Relaxed structures: Fm-3m CaSe(100) on Fd-3m ZnFe2O4(100)

2 cells of CaSe(100) on 1 of ZnFe2O4(100), with [010] along [011]; the film is strained by +0.9% and +0.0% in the plane and +0.1% along its normal. The learned potential PET-MAD placed the film on the substrate, for up to three pairs of terminations. DFT then relaxed up to 6 Å on each side of the interface, with the rest of the substrate held and the rest of the film rigid, and the same atoms of each slab alone.

The interface (14 Ca, 22 Fe, 44 O, 14 Se and 11 Zn atoms), relaxed in r2SCAN+rVV10:
105
Lattice="5.9471 0 0 0.0505 5.9469 0 0 0 57.6" pbc="T T F"
O 2.833 0.413 7.299
O 0.044 2.355 7.68
Fe 1.44 1.313 7.768
Zn 3.919 0.043 8.763
Fe 5.912 2.979 9.478
O 1.471 4.22 9.607
O 1.556 1.571 9.697
O 4.395 4.32 9.671
O 4.347 1.673 9.797
Fe 2.866 3.001 9.896
Zn 1.523 5.821 10.733
O 5.792 2.979 11.59
Fe 4.482 1.505 11.748
Fe 4.521 4.459 11.744
O 3.14 3.012 11.768
O 3.18 5.935 11.826
O 5.84 5.939 11.821
Zn 1.432 2.974 12.762
O 4.468 1.364 13.711
O 4.503 4.583 13.711
Fe 0 0 13.795
Fe 2.974 0 13.795
O 1.495 1.364 13.879
O 1.529 4.583 13.879
Zn 4.486 2.973 14.842
O 0.123 0.004 15.805
O 2.901 5.943 15.805
Fe 1.499 1.487 15.889
Fe 1.525 4.46 15.889
O 0.148 2.977 15.973
O 2.876 2.97 15.973
Zn 4.46 0 16.936
O 1.504 1.609 17.899
O 1.52 4.338 17.899
Fe 0.025 2.973 17.983
Fe 2.999 2.973 17.983
O 4.478 1.609 18.067
O 4.494 4.338 18.067
Zn 1.487 0 19.029
O 3.122 2.977 19.992
O 5.85 2.97 19.992
Fe 4.473 1.487 20.076
Fe 4.498 4.46 20.076
O 3.096 0.004 20.16
O 5.875 5.943 20.16
Zn 1.512 2.973 21.123
O 4.468 1.364 22.086
O 4.503 4.583 22.086
Fe 0 0 22.17
Fe 2.974 0 22.17
O 1.495 1.364 22.254
O 1.529 4.583 22.254
Zn 4.486 2.973 23.217
O 0.123 0.004 24.18
O 2.901 5.943 24.18
Fe 1.499 1.487 24.264
O 0.148 2.977 24.348
O 2.876 2.97 24.348
Fe 1.525 4.46 24.264
Zn 4.459 0.076 25.291
O 1.516 1.611 26.277
Fe 3.021 2.95 26.343
O 1.53 4.333 26.28
O 4.483 4.371 26.343
Fe 0.03 2.948 26.36
O 4.486 1.649 26.459
Zn 1.526 0.008 27.401
Fe 4.454 4.619 28.243
O 5.811 3.068 28.327
O 3.18 0.073 28.425
O 3.14 3.08 28.402
Fe 4.397 1.541 28.636
O 5.903 5.902 28.555
Zn 1.469 3.424 29.289
O 4.931 1.535 30.441
Fe 0.225 0.135 30.489
O 1.548 4.791 30.539
Se 1.706 1.729 32.406
Ca 4.66 1.946 32.547
Se 4.882 4.881 32.498
Ca 1.966 4.695 32.647
Ca 1.776 1.824 35.468
Se 4.755 1.879 35.502
Se 1.858 4.804 35.54
Ca 4.839 4.857 35.496
Se 1.808 1.858 38.448
Ca 4.782 1.858 38.448
Ca 1.833 4.832 38.448
Se 4.807 4.832 38.448
Ca 1.808 1.858 41.41
Se 4.782 1.858 41.41
Se 1.833 4.832 41.41
Ca 4.807 4.832 41.41
Se 1.808 1.858 44.372
Ca 4.782 1.858 44.372
Ca 1.833 4.832 44.372
Se 4.807 4.832 44.372
Ca 1.811 1.86 47.347
Se 4.782 1.86 47.306
Se 1.834 4.833 47.306
Ca 4.81 4.834 47.347
Ca 4.785 1.86 50.195
Ca 1.837 4.834 50.195
Se 1.811 1.861 50.308
Se 4.81 4.835 50.308

The strained slab of Fm-3m CaSe(100) alone (14 Ca and 14 Se atoms), relaxed in r2SCAN+rVV10:
28
Lattice="5.9471 0 0 0.0505 5.9469 0 0 0 32" pbc="T T F"
Se 1.815 1.88 7.104
Se 4.816 4.855 7.103
Ca 4.791 1.883 7.216
Ca 1.84 4.851 7.215
Ca 1.814 1.878 10.062
Se 4.788 1.879 10.104
Se 1.842 4.853 10.104
Ca 4.815 4.855 10.062
Se 1.815 1.877 13.037
Ca 4.789 1.877 13.037
Ca 1.841 4.851 13.037
Se 4.814 4.851 13.037
Ca 1.815 1.877 15.999
Se 4.789 1.877 15.999
Se 1.841 4.851 15.999
Ca 4.814 4.851 15.999
Se 1.815 1.877 18.962
Ca 4.789 1.877 18.962
Ca 1.841 4.851 18.962
Se 4.814 4.851 18.962
Ca 1.819 1.879 21.936
Se 4.789 1.879 21.895
Se 1.841 4.852 21.895
Ca 4.817 4.852 21.936
Ca 4.792 1.879 24.784
Ca 1.844 4.853 24.784
Se 1.818 1.88 24.897
Se 4.817 4.854 24.897

The interface (14 Ca, 22 Fe, 44 O, 14 Se and 11 Zn atoms), relaxed in r2SCAN+rVV10:
105
Lattice="5.9471 0 0 0.0505 5.9469 0 0 0 56" pbc="T T F"
O 5.778 0.849 6.562
O 3 5.7 6.576
Fe 1.456 0.475 6.931
Zn 4.453 0.049 7.619
O 1.553 1.63 8.655
O 1.465 4.218 8.715
O 4.504 4.283 8.823
O 4.436 1.71 8.888
Fe 0.049 2.93 8.859
Fe 2.948 3.03 8.893
Zn 1.542 5.878 9.825
O 3.144 3.003 10.818
O 5.821 2.955 10.801
Fe 4.516 4.465 10.84
O 3.123 0.002 10.927
Fe 4.457 1.495 10.856
O 5.849 5.944 10.924
Zn 1.504 2.974 11.9
O 4.468 1.364 12.821
O 4.503 4.583 12.821
Fe 0 0 12.905
Fe 2.974 0 12.905
O 1.495 1.364 12.989
O 1.529 4.583 12.989
Zn 4.486 2.973 13.951
O 0.123 0.004 14.915
O 2.901 5.943 14.915
Fe 1.499 1.487 14.998
Fe 1.525 4.46 14.998
O 0.148 2.977 15.082
O 2.876 2.97 15.082
Zn 4.46 0 16.045
O 1.504 1.609 17.008
O 1.52 4.338 17.008
Fe 0.025 2.973 17.092
Fe 2.999 2.973 17.092
O 4.478 1.609 17.176
O 4.494 4.338 17.176
Zn 1.487 0 18.139
O 3.122 2.977 19.102
O 5.85 2.97 19.102
Fe 4.473 1.487 19.186
Fe 4.498 4.46 19.186
O 3.096 0.004 19.27
O 5.875 5.943 19.27
Zn 1.512 2.973 20.233
O 4.468 1.364 21.196
O 4.503 4.583 21.196
Fe 0 0 21.279
Fe 2.974 0 21.279
O 1.495 1.364 21.363
O 1.529 4.583 21.363
Zn 4.486 2.973 22.326
O 0.123 0.004 23.289
O 2.901 5.943 23.289
Fe 1.499 1.487 23.373
Fe 1.525 4.46 23.373
O 0.148 2.977 23.457
O 2.876 2.97 23.457
Zn 4.511 5.908 24.403
O 1.529 1.613 25.383
O 1.522 4.352 25.4
O 4.422 1.599 25.474
Fe 0.035 2.947 25.475
Fe 2.996 3.045 25.481
O 4.536 4.318 25.561
Zn 1.583 0.019 26.531
Fe 4.344 1.413 27.399
O 5.808 2.823 27.403
O 5.858 0.087 27.628
O 3.157 2.994 27.554
Fe 4.629 4.445 27.629
O 3.308 5.825 27.557
Zn 1.47 2.95 28.685
Fe 0.563 0.082 29.456
O 1.914 1.27 29.533
O 0.183 4.224 29.5
Se 5.501 0.926 31.591
Ca 2.618 1.07 31.636
Se 2.688 4.018 31.639
Ca 5.623 3.878 31.662
Ca 5.617 0.935 34.637
Se 2.639 0.974 34.608
Ca 2.68 3.948 34.575
Se 5.655 3.912 34.614
Ca 2.65 0.954 37.555
Se 5.624 0.954 37.555
Se 2.675 3.928 37.555
Ca 5.649 3.928 37.555
Se 2.65 0.954 40.517
Ca 5.624 0.954 40.517
Ca 2.675 3.928 40.517
Se 5.649 3.928 40.517
Ca 2.65 0.954 43.48
Se 5.624 0.954 43.48
Se 2.675 3.928 43.48
Ca 5.649 3.928 43.48
Se 2.65 0.956 46.413
Se 5.649 3.929 46.413
Ca 5.627 0.956 46.455
Ca 2.679 3.929 46.455
Ca 2.653 0.956 49.303
Ca 5.652 3.93 49.303
Se 5.626 0.957 49.415
Se 2.678 3.93 49.415

The slab of Fd-3m ZnFe2O4(100) alone (22 Fe, 44 O and 11 Zn atoms), relaxed in r2SCAN+rVV10:
77
Lattice="5.9471 0 0 0.0505 5.9469 0 0 0 38.4" pbc="T T F"
O 5.778 0.849 7.623
O 3 5.7 7.637
Fe 1.456 0.475 7.992
Zn 4.453 0.049 8.68
O 1.553 1.63 9.717
O 1.465 4.218 9.777
O 4.436 1.71 9.949
Fe 0.049 2.93 9.92
O 4.504 4.283 9.884
Fe 2.948 3.03 9.955
Zn 1.542 5.878 10.886
Fe 4.457 1.495 11.918
O 3.144 3.003 11.879
O 5.821 2.955 11.862
Fe 4.516 4.465 11.902
O 3.123 0.002 11.989
O 5.849 5.944 11.986
Zn 1.504 2.974 12.961
O 4.468 1.364 13.882
O 4.503 4.583 13.882
Fe 0 0 13.966
Fe 2.974 0 13.966
O 1.495 1.364 14.05
O 1.529 4.583 14.05
Zn 4.486 2.973 15.013
O 0.123 0.004 15.976
O 2.901 5.943 15.976
Fe 1.499 1.487 16.06
O 0.148 2.977 16.143
O 2.876 2.97 16.143
Fe 1.525 4.46 16.06
Zn 4.46 0 17.107
O 1.504 1.609 18.07
O 1.52 4.338 18.07
O 4.478 1.609 18.237
Fe 0.025 2.973 18.153
Fe 2.999 2.973 18.153
O 4.494 4.338 18.237
Zn 1.487 0 19.2
Fe 4.473 1.487 20.247
O 3.122 2.977 20.163
O 5.85 2.97 20.163
Fe 4.498 4.46 20.247
O 3.096 0.004 20.331
O 5.875 5.943 20.331
Zn 1.512 2.973 21.294
Fe 0 0 22.341
Fe 2.974 0 22.341
O 4.468 1.364 22.257
O 4.503 4.583 22.257
O 1.495 1.364 22.425
O 1.529 4.583 22.425
Zn 4.486 2.973 23.388
O 0.123 0.004 24.351
Fe 1.499 1.487 24.434
Fe 1.525 4.46 24.434
O 2.901 5.943 24.351
O 0.148 2.977 24.518
O 2.876 2.97 24.518
Zn 4.46 0.006 25.44
O 1.5 4.319 26.446
O 1.502 1.626 26.456
O 4.478 1.592 26.602
Fe 3.001 2.967 26.578
Fe 5.963 2.971 26.56
O 4.482 4.366 26.609
Zn 1.512 5.939 27.437
Fe 4.458 1.485 28.575
O 3.144 3.022 28.615
O 5.786 2.984 28.582
Fe 4.485 4.553 28.558
O 3.049 0.011 28.772
O 5.892 5.927 28.76
Zn 1.494 3.016 29.81
Fe 1.477 0.064 30.078
O 1.337 1.536 30.938
O 1.516 4.521 30.911
